Relaxed structures from a DFT study of Al on Ga's site at the threading edge (a-type) dislocation in GaN (P63mc)

They can include metastable forms and reference structures, such as a clean host or a free molecule. Learned potentials proposed many of the starting structures, and made any amorphous part.

The defect in the perfect supercell (AlGa335N336, charge +2), relaxed in r2SCAN:
672
Lattice="17.5099 -19.2996 0 20.6935 19.2996 0 0 0 10.3674" pbc="T T T"
N 17.51 -17.461 1.893
N 15.919 -14.705 1.946
N 19.101 -14.705 1.946
N 22.285 -14.705 1.947
N 11.143 -11.947 1.947
N 14.328 -11.948 1.947
N 17.51 -11.948 1.947
N 20.692 -11.948 1.947
N 23.877 -11.948 1.948
N 9.551 -9.19 1.948
N 12.735 -9.191 1.948
N 15.918 -9.191 1.948
N 19.102 -9.191 1.948
N 22.285 -9.191 1.948
N 25.469 -9.19 1.948
N 7.959 -6.433 1.948
N 11.143 -6.433 1.948
N 14.326 -6.433 1.948
N 17.51 -6.433 1.948
N 20.693 -6.433 1.948
N 23.877 -6.433 1.948
N 27.061 -6.433 1.948
N 30.245 -6.433 1.948
N 6.367 -3.675 1.948
N 9.551 -3.676 1.948
N 12.734 -3.676 1.948
N 15.918 -3.676 1.948
N 19.102 -3.676 1.948
N 22.285 -3.676 1.948
N 25.469 -3.676 1.948
N 28.653 -3.676 1.948
N 31.837 -3.675 1.948
N 1.591 -0.918 1.946
N 4.775 -0.918 1.947
N 7.958 -0.919 1.948
N 11.142 -0.919 1.948
N 14.326 -0.919 1.948
N 17.51 -0.919 1.948
N 20.694 -0.919 1.948
N 23.878 -0.919 1.948
N 27.061 -0.919 1.948
N 30.245 -0.919 1.948
N 33.429 -0.918 1.947
N 36.613 -0.918 1.946
N 3.182 1.839 1.946
N 6.365 1.838 1.947
N 9.55 1.838 1.948
N 12.734 1.838 1.948
N 15.918 1.838 1.948
N 19.102 1.838 1.948
N 22.286 1.838 1.948
N 25.47 1.838 1.948
N 28.654 1.838 1.948
N 31.838 1.838 1.947
N 35.022 1.839 1.946
N 7.958 4.595 1.948
N 11.142 4.595 1.948
N 14.326 4.595 1.948
N 17.51 4.595 1.948
N 20.694 4.595 1.948
N 23.878 4.595 1.948
N 27.062 4.595 1.948
N 30.245 4.595 1.948
N 33.429 4.595 1.947
N 9.55 7.352 1.948
N 12.734 7.353 1.948
N 15.918 7.353 1.948
N 19.102 7.353 1.948
N 22.286 7.353 1.948
N 25.47 7.353 1.948
N 28.653 7.353 1.948
N 11.143 10.11 1.948
N 14.326 10.11 1.948
N 17.51 10.11 1.948
N 20.694 10.11 1.948
N 23.877 10.11 1.948
N 27.061 10.11 1.948
N 15.919 12.868 1.948
N 19.102 12.867 1.948
N 22.285 12.867 1.947
N 25.469 12.868 1.948
N 17.511 15.625 1.947
N 20.694 15.624 1.947
N 23.877 15.626 1.947
Ga 14.327 -15.623 2.586
Ga 17.51 -15.632 2.575
Ga 20.693 -15.623 2.586
Ga 12.735 -12.866 2.586
Ga 15.919 -12.868 2.586
Ga 19.101 -12.868 2.586
Ga 22.284 -12.866 2.586
Ga 11.143 -10.109 2.587
Ga 14.327 -10.11 2.586
Ga 17.51 -10.11 2.586
Ga 20.693 -10.11 2.586
Ga 23.877 -10.109 2.587
Ga 27.061 -10.108 2.587
Ga 9.551 -7.351 2.587
Ga 12.735 -7.352 2.587
Ga 15.918 -7.352 2.587
Ga 19.102 -7.352 2.587
Ga 22.285 -7.352 2.587
Ga 25.469 -7.351 2.587
Ga 28.653 -7.351 2.587
Ga 4.774 -4.593 2.586
Ga 7.958 -4.594 2.587
Ga 11.142 -4.594 2.587
Ga 14.326 -4.595 2.587
Ga 17.51 -4.595 2.587
Ga 20.694 -4.595 2.587
Ga 23.877 -4.595 2.587
Ga 27.061 -4.594 2.587
Ga 30.245 -4.594 2.587
Ga 3.182 -1.835 2.586
Ga 6.366 -1.837 2.586
Ga 9.55 -1.837 2.587
Ga 12.734 -1.837 2.587
Ga 15.918 -1.837 2.587
Ga 19.102 -1.837 2.587
Ga 22.286 -1.837 2.587
Ga 25.469 -1.837 2.587
Ga 28.653 -1.837 2.587
Ga 31.837 -1.837 2.586
Ga 35.022 -1.835 2.586
Ga 1.584 0.924 2.575
Ga 4.772 0.921 2.586
Ga 7.957 0.92 2.586
Ga 11.142 0.92 2.587
Ga 14.326 0.92 2.587
Ga 17.51 0.92 2.587
Ga 20.694 0.92 2.587
Ga 23.878 0.92 2.587
Ga 27.062 0.92 2.587
Ga 30.246 0.92 2.586
Ga 33.431 0.921 2.586
Ga 36.62 0.924 2.575
Ga 6.366 3.677 2.586
Ga 9.55 3.677 2.587
Ga 12.734 3.677 2.587
Ga 15.918 3.677 2.587
Ga 19.102 3.677 2.587
Ga 22.286 3.677 2.587
Ga 25.469 3.677 2.587
Ga 28.653 3.677 2.587
Ga 31.837 3.677 2.586
Ga 7.958 6.434 2.587
Ga 11.142 6.434 2.587
Ga 14.326 6.434 2.587
Ga 17.51 6.434 2.587
Ga 20.694 6.434 2.587
Ga 23.877 6.434 2.587
Ga 27.061 6.434 2.587
Ga 30.245 6.434 2.586
Ga 12.735 9.191 2.587
Ga 15.918 9.192 2.587
Ga 19.102 9.192 2.587
Ga 22.285 9.192 2.587
Ga 25.469 9.191 2.587
Ga 28.653 9.191 2.587
Ga 14.327 11.949 2.587
Ga 17.51 11.949 2.587
Ga 20.694 11.949 2.586
Ga 23.877 11.949 2.587
Ga 27.06 11.949 2.587
Ga 15.919 14.707 2.586
Ga 19.102 14.706 2.586
Ga 22.285 14.706 2.586
Ga 20.694 17.463 2.586
N 14.328 -15.624 4.539
N 17.51 -15.627 4.53
N 20.693 -15.624 4.539
N 12.735 -12.867 4.539
N 15.919 -12.869 4.539
N 19.101 -12.869 4.539
N 22.285 -12.867 4.539
N 11.143 -10.11 4.539
N 14.327 -10.111 4.539
N 17.51 -10.11 4.539
N 20.693 -10.111 4.539
N 23.877 -10.11 4.54
N 27.061 -10.11 4.54
N 9.551 -7.352 4.54
N 12.735 -7.353 4.54
N 15.918 -7.353 4.54
N 19.102 -7.353 4.54
N 22.285 -7.353 4.54
N 25.469 -7.353 4.54
N 28.653 -7.352 4.54
N 4.775 -4.594 4.539
N 7.959 -4.595 4.54
N 11.143 -4.595 4.54
N 14.326 -4.596 4.54
N 17.51 -4.596 4.54
N 20.694 -4.596 4.54
N 23.877 -4.596 4.54
N 27.061 -4.595 4.54
N 30.245 -4.595 4.54
N 3.182 -1.837 4.539
N 6.366 -1.838 4.539
N 9.55 -1.838 4.54
N 12.734 -1.838 4.54
N 15.918 -1.838 4.54
N 19.102 -1.838 4.54
N 22.286 -1.838 4.54
N 25.47 -1.838 4.54
N 28.654 -1.838 4.54
N 31.837 -1.838 4.539
N 35.022 -1.837 4.539
N 1.589 0.921 4.53
N 4.773 0.919 4.539
N 7.958 0.919 4.539
N 11.142 0.919 4.54
N 14.326 0.919 4.54
N 17.51 0.919 4.54
N 20.694 0.919 4.54
N 23.878 0.919 4.54
N 27.062 0.919 4.54
N 30.246 0.919 4.539
N 33.431 0.919 4.539
N 36.615 0.921 4.53
N 6.367 3.676 4.539
N 9.55 3.676 4.54
N 12.734 3.676 4.54
N 15.918 3.676 4.54
N 19.102 3.676 4.54
N 22.286 3.676 4.54
N 25.47 3.676 4.54
N 28.654 3.676 4.54
N 31.837 3.676 4.539
N 7.959 6.433 4.539
N 11.143 6.433 4.54
N 14.326 6.433 4.54
N 17.51 6.433 4.54
N 20.694 6.433 4.54
N 23.878 6.433 4.54
N 27.061 6.433 4.54
N 30.245 6.433 4.539
N 12.735 9.19 4.54
N 15.918 9.19 4.54
N 19.102 9.19 4.54
N 22.286 9.19 4.54
N 25.469 9.19 4.54
N 28.653 9.19 4.54
N 14.327 11.948 4.54
N 17.51 11.948 4.54
N 20.694 11.947 4.539
N 23.877 11.948 4.539
N 27.061 11.948 4.54
N 15.919 14.705 4.539
N 19.102 14.705 4.539
N 22.285 14.705 4.539
N 20.694 17.462 4.539
Ga 17.51 -17.462 5.176
Ga 15.921 -14.708 5.177
Ga 19.099 -14.708 5.177
Ga 22.284 -14.706 5.178
Ga 11.144 -11.949 5.178
Ga 14.328 -11.95 5.178
Ga 17.51 -11.949 5.178
Ga 20.693 -11.95 5.178
Ga 23.877 -11.949 5.178
Ga 9.551 -9.191 5.178
Ga 12.735 -9.192 5.178
Ga 15.918 -9.192 5.178
Ga 19.102 -9.192 5.178
Ga 22.285 -9.192 5.178
Ga 25.469 -9.191 5.179
Ga 7.959 -6.434 5.178
Ga 11.143 -6.434 5.179
Ga 14.327 -6.435 5.179
Ga 17.51 -6.435 5.179
Ga 20.694 -6.435 5.179
Ga 23.877 -6.434 5.179
Ga 27.061 -6.434 5.179
Ga 30.245 -6.434 5.179
Ga 6.367 -3.677 5.178
Ga 9.551 -3.677 5.179
Ga 12.734 -3.677 5.179
Ga 15.918 -3.677 5.179
Ga 19.102 -3.677 5.179
Ga 22.286 -3.677 5.179
Ga 25.469 -3.677 5.179
Ga 28.653 -3.677 5.179
Ga 31.837 -3.676 5.178
Ga 1.591 -0.916 5.177
Ga 4.775 -0.919 5.178
Ga 7.958 -0.92 5.178
Ga 11.142 -0.92 5.179
Ga 14.326 -0.92 5.179
Ga 17.51 -0.92 5.179
Ga 20.694 -0.92 5.179
Ga 23.878 -0.92 5.179
Ga 27.062 -0.92 5.179
Ga 30.246 -0.92 5.178
Ga 33.429 -0.919 5.178
Ga 36.613 -0.916 5.177
Ga 3.18 1.836 5.177
Ga 6.366 1.837 5.178
Ga 9.55 1.837 5.178
Ga 12.734 1.837 5.179
Ga 15.918 1.837 5.179
Ga 19.102 1.837 5.179
Ga 22.286 1.837 5.179
Ga 25.47 1.837 5.179
Ga 28.654 1.837 5.178
Ga 31.838 1.837 5.178
Ga 35.024 1.836 5.177
Ga 7.958 4.594 5.178
Ga 11.142 4.594 5.179
Ga 14.326 4.594 5.179
Ga 17.51 4.594 5.179
Ga 20.694 4.594 5.179
Ga 23.878 4.594 5.179
Ga 27.062 4.594 5.179
Ga 30.246 4.594 5.178
Ga 33.429 4.594 5.178
Ga 9.551 7.351 5.179
Ga 12.735 7.352 5.179
Ga 15.918 7.352 5.179
Ga 19.102 7.352 5.179
Ga 22.286 7.352 5.179
Ga 25.47 7.352 5.179
Ga 28.653 7.351 5.178
Ga 11.143 10.108 5.179
Ga 14.327 10.109 5.179
Ga 17.51 10.109 5.179
Ga 20.694 10.109 5.179
Ga 23.877 10.109 5.178
Ga 27.061 10.109 5.178
Ga 15.919 12.867 5.178
Ga 19.102 12.866 5.178
Ga 22.286 12.866 5.178
Ga 25.469 12.866 5.178
Ga 17.511 15.624 5.178
Ga 20.694 15.624 5.178
Ga 23.877 15.624 5.178
N 17.51 -17.461 7.126
N 15.922 -14.707 7.132
N 19.098 -14.707 7.132
N 22.284 -14.705 7.13
N 11.144 -11.948 7.131
N 14.328 -11.949 7.131
N 17.51 -11.948 7.131
N 20.692 -11.949 7.131
N 23.876 -11.948 7.131
N 9.551 -9.19 7.131
N 12.735 -9.191 7.131
N 15.918 -9.191 7.131
N 19.102 -9.191 7.131
N 22.285 -9.191 7.132
N 25.469 -9.19 7.132
N 7.959 -6.433 7.131
N 11.143 -6.433 7.132
N 14.326 -6.433 7.132
N 17.51 -6.433 7.132
N 20.693 -6.433 7.132
N 23.877 -6.433 7.132
N 27.061 -6.433 7.132
N 30.245 -6.433 7.132
N 6.367 -3.675 7.131
N 9.551 -3.676 7.132
N 12.734 -3.676 7.132
N 15.918 -3.676 7.132
N 19.102 -3.676 7.132
N 22.285 -3.676 7.132
N 25.469 -3.676 7.132
N 28.653 -3.676 7.132
N 31.837 -3.675 7.131
N 1.591 -0.914 7.132
N 4.775 -0.918 7.131
N 7.958 -0.919 7.131
N 11.142 -0.919 7.132
N 14.326 -0.919 7.132
N 17.51 -0.919 7.132
N 20.694 -0.919 7.132
N 23.878 -0.919 7.132
N 27.061 -0.919 7.132
N 30.245 -0.919 7.131
N 33.429 -0.918 7.131
N 36.613 -0.914 7.132
N 3.179 1.837 7.132
N 6.365 1.838 7.131
N 9.55 1.838 7.132
N 12.734 1.838 7.132
N 15.918 1.838 7.132
N 19.102 1.838 7.132
N 22.286 1.838 7.132
N 25.47 1.838 7.132
N 28.654 1.838 7.132
N 31.839 1.838 7.131
N 35.024 1.837 7.132
N 7.958 4.595 7.131
N 11.142 4.595 7.132
N 14.326 4.595 7.132
N 17.51 4.595 7.132
N 20.694 4.595 7.132
N 23.878 4.595 7.132
N 27.062 4.595 7.132
N 30.246 4.595 7.131
N 33.429 4.595 7.13
N 9.55 7.352 7.132
N 12.734 7.353 7.132
N 15.918 7.353 7.132
N 19.102 7.353 7.132
N 22.286 7.353 7.132
N 25.47 7.353 7.132
N 28.653 7.352 7.131
N 11.143 10.11 7.132
N 14.326 10.11 7.132
N 17.51 10.11 7.132
N 20.694 10.11 7.132
N 23.877 10.11 7.131
N 27.061 10.11 7.131
N 15.919 12.868 7.131
N 19.102 12.867 7.131
N 22.285 12.867 7.131
N 25.469 12.868 7.131
N 17.511 15.626 7.131
N 20.694 15.625 7.13
N 23.877 15.626 7.131
Ga 14.327 -15.623 7.769
Ga 17.51 -15.628 7.779
Ga 20.692 -15.623 7.769
Ga 12.735 -12.866 7.77
Ga 15.919 -12.868 7.77
Ga 19.1 -12.868 7.77
Ga 22.284 -12.866 7.77
Ga 11.143 -10.109 7.77
Ga 14.327 -10.11 7.77
Ga 17.51 -10.11 7.77
Ga 20.693 -10.11 7.77
Ga 23.877 -10.109 7.77
Ga 27.061 -10.108 7.771
Ga 9.551 -7.351 7.77
Ga 12.735 -7.352 7.77
Ga 15.918 -7.352 7.77
Ga 19.102 -7.352 7.771
Ga 22.285 -7.352 7.771
Ga 25.469 -7.352 7.771
Ga 28.653 -7.351 7.771
Ga 4.774 -4.593 7.77
Ga 7.958 -4.594 7.77
Ga 11.142 -4.594 7.771
Ga 14.326 -4.595 7.771
Ga 17.51 -4.595 7.771
Ga 20.694 -4.595 7.771
Ga 23.877 -4.595 7.771
Ga 27.061 -4.594 7.771
Ga 30.245 -4.594 7.77
Ga 3.182 -1.835 7.77
Ga 6.366 -1.837 7.77
Ga 9.55 -1.837 7.77
Ga 12.734 -1.837 7.771
Ga 15.918 -1.837 7.771
Ga 19.102 -1.837 7.771
Ga 22.286 -1.837 7.771
Ga 25.469 -1.837 7.771
Ga 28.653 -1.837 7.77
Ga 31.837 -1.837 7.77
Ga 35.022 -1.835 7.77
Ga 1.587 0.922 7.779
Ga 4.772 0.92 7.77
Ga 7.957 0.92 7.77
Ga 11.142 0.92 7.771
Ga 14.326 0.92 7.771
Ga 17.51 0.92 7.771
Ga 20.694 0.92 7.771
Ga 23.878 0.92 7.771
Ga 27.062 0.92 7.771
Ga 30.246 0.92 7.77
Ga 33.431 0.92 7.77
Ga 36.617 0.923 7.779
Ga 6.366 3.677 7.77
Ga 9.55 3.677 7.77
Ga 12.734 3.677 7.771
Ga 15.918 3.677 7.771
Ga 19.102 3.677 7.771
Ga 22.286 3.677 7.771
Ga 25.469 3.677 7.771
Ga 28.654 3.677 7.77
Ga 31.837 3.677 7.77
Ga 7.958 6.434 7.77
Ga 11.142 6.434 7.771
Ga 14.326 6.434 7.771
Ga 17.51 6.434 7.771
Ga 20.694 6.434 7.771
Ga 23.877 6.434 7.771
Ga 27.061 6.434 7.77
Ga 30.245 6.434 7.77
Ga 12.735 9.191 7.771
Ga 15.918 9.192 7.771
Ga 19.102 9.192 7.771
Ga 22.285 9.192 7.771
Ga 25.469 9.192 7.77
Ga 28.653 9.191 7.77
Ga 14.327 11.949 7.771
Ga 17.51 11.949 7.77
Ga 20.694 11.949 7.77
Ga 23.877 11.949 7.77
Ga 27.06 11.949 7.77
Ga 15.919 14.707 7.77
Ga 19.102 14.706 7.77
Ga 22.285 14.706 7.77
Ga 20.694 17.463 7.769
N 17.51 -15.67 9.738
N 14.328 -15.624 9.721
N 20.693 -15.624 9.721
N 12.736 -12.868 9.723
N 15.921 -12.874 9.723
N 19.099 -12.874 9.723
N 22.285 -12.868 9.723
N 11.143 -10.11 9.723
N 14.328 -10.113 9.723
N 17.51 -10.112 9.723
N 20.692 -10.113 9.723
N 23.877 -10.11 9.723
N 27.061 -10.11 9.723
N 9.551 -7.352 9.723
N 12.735 -7.354 9.723
N 15.918 -7.354 9.723
N 19.102 -7.354 9.723
N 22.285 -7.354 9.723
N 25.469 -7.353 9.723
N 28.653 -7.352 9.723
N 4.773 -4.593 9.723
N 7.958 -4.595 9.723
N 11.142 -4.596 9.723
N 14.326 -4.596 9.723
N 17.51 -4.596 9.723
N 20.694 -4.596 9.723
N 23.877 -4.596 9.723
N 27.062 -4.595 9.723
N 30.246 -4.595 9.723
N 3.179 -1.832 9.723
N 6.365 -1.837 9.723
N 9.55 -1.838 9.723
N 12.734 -1.838 9.723
N 15.918 -1.838 9.724
N 19.102 -1.838 9.724
N 22.286 -1.838 9.724
N 25.47 -1.838 9.723
N 28.654 -1.838 9.723
N 31.839 -1.837 9.723
N 35.025 -1.832 9.723
N 1.552 0.942 9.738
N 4.767 0.92 9.723
N 7.955 0.919 9.723
N 11.141 0.919 9.723
N 14.326 0.919 9.724
N 17.51 0.919 9.724
N 20.694 0.919 9.724
N 23.878 0.919 9.724
N 27.063 0.919 9.723
N 30.248 0.919 9.723
N 33.437 0.92 9.723
N 36.652 0.942 9.738
N 6.366 3.676 9.723
N 9.55 3.676 9.723
N 12.734 3.676 9.723
N 15.918 3.676 9.724
N 19.102 3.676 9.724
N 22.286 3.676 9.724
N 25.47 3.676 9.723
N 28.654 3.676 9.723
N 31.838 3.676 9.723
N 7.958 6.433 9.723
N 11.143 6.433 9.723
N 14.326 6.433 9.724
N 17.51 6.433 9.724
N 20.694 6.433 9.724
N 23.878 6.433 9.723
N 27.061 6.433 9.723
N 30.245 6.433 9.723
N 12.735 9.191 9.723
N 15.918 9.19 9.723
N 19.102 9.19 9.723
N 22.286 9.19 9.723
N 25.469 9.19 9.723
N 28.653 9.19 9.723
N 14.327 11.948 9.723
N 17.511 11.948 9.723
N 20.694 11.948 9.723
N 23.877 11.948 9.723
N 27.06 11.948 9.723
N 15.921 14.707 9.723
N 19.102 14.706 9.723
N 22.285 14.706 9.723
N 20.694 17.462 9.721
Al 17.51 -17.462 10.356
Ga 15.925 -14.715 10.36
Ga 19.096 -14.715 10.36
Ga 22.283 -14.706 10.362
Ga 14.329 -11.952 10.362
Ga 17.51 -11.951 10.362
Ga 20.691 -11.952 10.362
Ga 11.144 -11.949 10.362
Ga 23.876 -11.949 10.362
Ga 9.552 -9.191 10.362
Ga 12.736 -9.193 10.362
Ga 15.919 -9.193 10.362
Ga 19.102 -9.193 10.362
Ga 22.284 -9.193 10.362
Ga 25.469 -9.191 10.362
Ga 7.959 -6.434 10.362
Ga 11.143 -6.435 10.362
Ga 14.327 -6.435 10.362
Ga 17.51 -6.435 10.362
Ga 20.694 -6.435 10.362
Ga 23.877 -6.435 10.362
Ga 27.061 -6.434 10.362
Ga 30.245 -6.434 10.362
Ga 6.366 -3.676 10.362
Ga 9.55 -3.677 10.362
Ga 12.734 -3.677 10.362
Ga 15.918 -3.677 10.362
Ga 19.102 -3.677 10.362
Ga 22.286 -3.677 10.362
Ga 25.469 -3.677 10.362
Ga 28.654 -3.677 10.362
Ga 31.838 -3.676 10.362
Ga 1.587 -0.91 10.36
Ga 4.773 -0.918 10.362
Ga 7.958 -0.92 10.362
Ga 11.142 -0.92 10.362
Ga 14.326 -0.92 10.362
Ga 17.51 -0.92 10.363
Ga 20.694 -0.92 10.363
Ga 23.878 -0.92 10.362
Ga 27.062 -0.92 10.362
Ga 30.246 -0.919 10.362
Ga 33.431 -0.918 10.362
Ga 36.617 -0.91 10.36
Ga 3.172 1.837 10.36
Ga 6.362 1.837 10.362
Ga 9.549 1.837 10.362
Ga 12.734 1.837 10.362
Ga 15.918 1.837 10.363
Ga 19.102 1.837 10.363
Ga 22.286 1.837 10.362
Ga 25.47 1.837 10.362
Ga 28.655 1.837 10.362
Ga 31.842 1.837 10.362
Ga 35.032 1.837 10.36
Ga 7.958 4.594 10.362
Ga 11.142 4.594 10.362
Ga 14.326 4.594 10.362
Ga 17.51 4.594 10.363
Ga 20.694 4.594 10.362
Ga 23.878 4.594 10.362
Ga 27.062 4.594 10.362
Ga 30.246 4.594 10.362
Ga 33.431 4.593 10.362
Ga 9.55 7.351 10.362
Ga 12.734 7.352 10.362
Ga 15.918 7.352 10.362
Ga 19.102 7.352 10.362
Ga 22.286 7.352 10.362
Ga 25.47 7.352 10.362
Ga 28.653 7.351 10.362
Ga 11.143 10.109 10.362
Ga 14.327 10.109 10.362
Ga 17.51 10.109 10.362
Ga 20.694 10.109 10.362
Ga 23.878 10.109 10.362
Ga 27.061 10.109 10.362
Ga 15.919 12.867 10.362
Ga 19.102 12.867 10.362
Ga 22.286 12.867 10.362
Ga 25.468 12.867 10.362
Ga 17.513 15.627 10.362
Ga 20.694 15.625 10.361
Ga 23.875 15.627 10.362
